Relaxed surfaces of Ag3In (P63/mmc)

Miller indices refer to the conventional cell with roughly a = 5.9 Å, c = 4.8 Å. A slab's termination, or an adsorbate's site, needn't be the most stable one. Unless it was free, the lattice is the bulk crystal's, which may come from another functional.

A (10-10) slab (12 Ag and 4 In atoms), relaxed in RPBE:
16
Lattice="4.9237 0 0 0 6.0984 0 0 0 23.2022" pbc="T T F"
In 3.693 0 7.21
Ag 3.693 3.049 7.386
Ag 1.231 1.533 7.997
Ag 1.231 4.566 7.997
Ag 3.693 1.532 9.911
Ag 3.693 4.566 9.911
Ag 1.231 3.049 10.626
In 1.231 0 10.669
In 3.693 3.049 12.533
Ag 3.693 0 12.577
Ag 1.231 1.517 13.291
Ag 1.231 4.581 13.291
Ag 3.693 1.516 15.206
Ag 3.693 4.582 15.206
Ag 1.231 0 15.817
In 1.231 3.049 15.992

A (10-10) slab with S added as an adsorbate (24 Ag, 8 In and 1 S atoms), relaxed in RPBE with the first 16 atoms held:
33
Lattice="4.9237 6.0984 0 -4.9237 6.0984 0 0 0 23.2022" pbc="T T F"
In -1.231 6.098 5.96
In 3.693 6.098 5.96
Ag -1.231 3.049 6.136
Ag -1.231 9.148 6.136
Ag 1.231 1.533 6.747
Ag 1.231 4.566 6.747
Ag 1.231 7.631 6.747
Ag 1.231 10.664 6.747
Ag -1.231 1.532 8.661
Ag -1.231 4.566 8.661
Ag -1.231 7.63 8.661
Ag -1.231 10.665 8.661
Ag 1.231 3.049 9.376
In -3.693 6.098 9.419
In 1.231 6.098 9.419
Ag 1.231 9.148 9.376
In -1.244 3.051 11.256
Ag -1.214 6.088 11.332
Ag 3.714 6.128 11.284
In -1.214 9.121 11.272
Ag 1.28 4.555 12.049
Ag 1.214 7.61 12.03
Ag -3.672 4.618 12.078
Ag -3.66 7.625 12.117
Ag -1.173 10.734 13.836
Ag -1.117 1.541 13.885
Ag -1.165 4.558 13.871
Ag -1.15 7.621 13.921
Ag 1.358 6.176 14.549
Ag -3.659 5.928 14.706
In 1.336 9.116 14.716
In 1.193 3.327 14.953
S -2.492 7.621 16.118

A (10-10) slab with S added as an adsorbate (24 Ag, 8 In and 1 S atoms), relaxed in RPBE with the first 16 atoms held:
33
Lattice="4.9237 6.0984 0 -4.9237 6.0984 0 0 0 23.2022" pbc="T T F"
In -1.231 6.098 5.96
In 3.693 6.098 5.96
Ag -1.231 3.049 6.136
Ag -1.231 9.148 6.136
Ag 1.231 1.533 6.747
Ag 1.231 4.566 6.747
Ag 1.231 7.631 6.747
Ag 1.231 10.664 6.747
Ag -1.231 1.532 8.661
Ag -1.231 4.566 8.661
Ag -1.231 7.63 8.661
Ag -1.231 10.665 8.661
Ag 1.231 3.049 9.376
In -3.693 6.098 9.419
In 1.231 6.098 9.419
Ag 1.231 9.148 9.376
In -1.231 3.05 11.23
Ag -1.231 6.097 11.319
Ag 3.693 6.1 11.319
In -1.231 9.148 11.264
Ag 1.227 1.535 12.066
Ag 1.227 4.563 12.067
Ag 1.235 7.634 12.066
Ag 1.235 10.661 12.067
Ag 3.693 4.657 13.835
Ag -1.231 7.543 13.835
Ag -1.231 4.591 13.906
Ag 3.693 7.61 13.905
Ag -3.692 6.1 14.538
Ag 1.23 6.1 14.538
In 1.159 3.05 14.907
In 1.302 9.148 14.907
S -1.231 9.149 15.89

A (10-10) slab with S added as an adsorbate (24 Ag, 8 In and 1 S atoms), relaxed in RPBE with the first 16 atoms held:
33
Lattice="4.9237 6.0984 0 -4.9237 6.0984 0 0 0 23.2022" pbc="T T F"
In -1.231 6.098 5.96
In 3.693 6.098 5.96
Ag -1.231 3.049 6.136
Ag -1.231 9.148 6.136
Ag 1.231 1.533 6.747
Ag 1.231 4.566 6.747
Ag 1.231 7.631 6.747
Ag 1.231 10.664 6.747
Ag -1.231 1.532 8.661
Ag -1.231 4.566 8.661
Ag -1.231 7.63 8.661
Ag -1.231 10.665 8.661
Ag 1.231 3.049 9.376
In -3.693 6.098 9.419
In 1.231 6.098 9.419
Ag 1.231 9.148 9.376
In -1.231 3.059 11.286
Ag -1.231 6.098 11.283
Ag 3.693 6.098 11.293
In -1.231 9.138 11.286
Ag 1.208 1.498 12.054
Ag 1.254 4.6 12.054
Ag 1.254 7.597 12.054
Ag 1.208 10.698 12.054
Ag -1.231 4.471 13.809
Ag -1.231 7.725 13.809
Ag 3.693 4.643 13.945
Ag 3.693 7.554 13.945
Ag -3.665 6.098 14.673
Ag 1.203 6.098 14.673
In 1.231 3.049 14.767
In 1.231 9.148 14.767
S -1.231 6.098 15.76

A (10-10) slab (24 Ag and 8 In atoms), relaxed in RPBE with the first 16 atoms held:
32
Lattice="4.9237 6.0984 0 -4.9237 6.0984 0 0 0 23.2022" pbc="T T F"
In -1.231 6.098 5.96
In 3.693 6.098 5.96
Ag -1.231 3.049 6.136
Ag -1.231 9.148 6.136
Ag 1.231 1.533 6.747
Ag 1.231 4.566 6.747
Ag 1.231 7.631 6.747
Ag 1.231 10.664 6.747
Ag -1.231 1.532 8.661
Ag -1.231 4.566 8.661
Ag -1.231 7.63 8.661
Ag -1.231 10.665 8.661
Ag 1.231 3.049 9.376
In -3.693 6.098 9.419
In 1.231 6.098 9.419
Ag 1.231 9.148 9.376
In -1.211 3.047 11.284
Ag -1.207 6.096 11.317
Ag 3.714 6.096 11.313
In -1.21 9.143 11.284
Ag 1.259 4.581 12.049
Ag -3.665 4.584 12.051
Ag -3.663 7.606 12.054
Ag 1.259 7.607 12.055
Ag -1.183 1.507 13.936
Ag -1.182 4.586 13.938
Ag -1.18 7.607 13.947
Ag -1.181 10.678 13.935
Ag -3.642 6.098 14.598
Ag 1.286 6.092 14.595
In 1.279 3.046 14.761
In 1.285 9.146 14.759
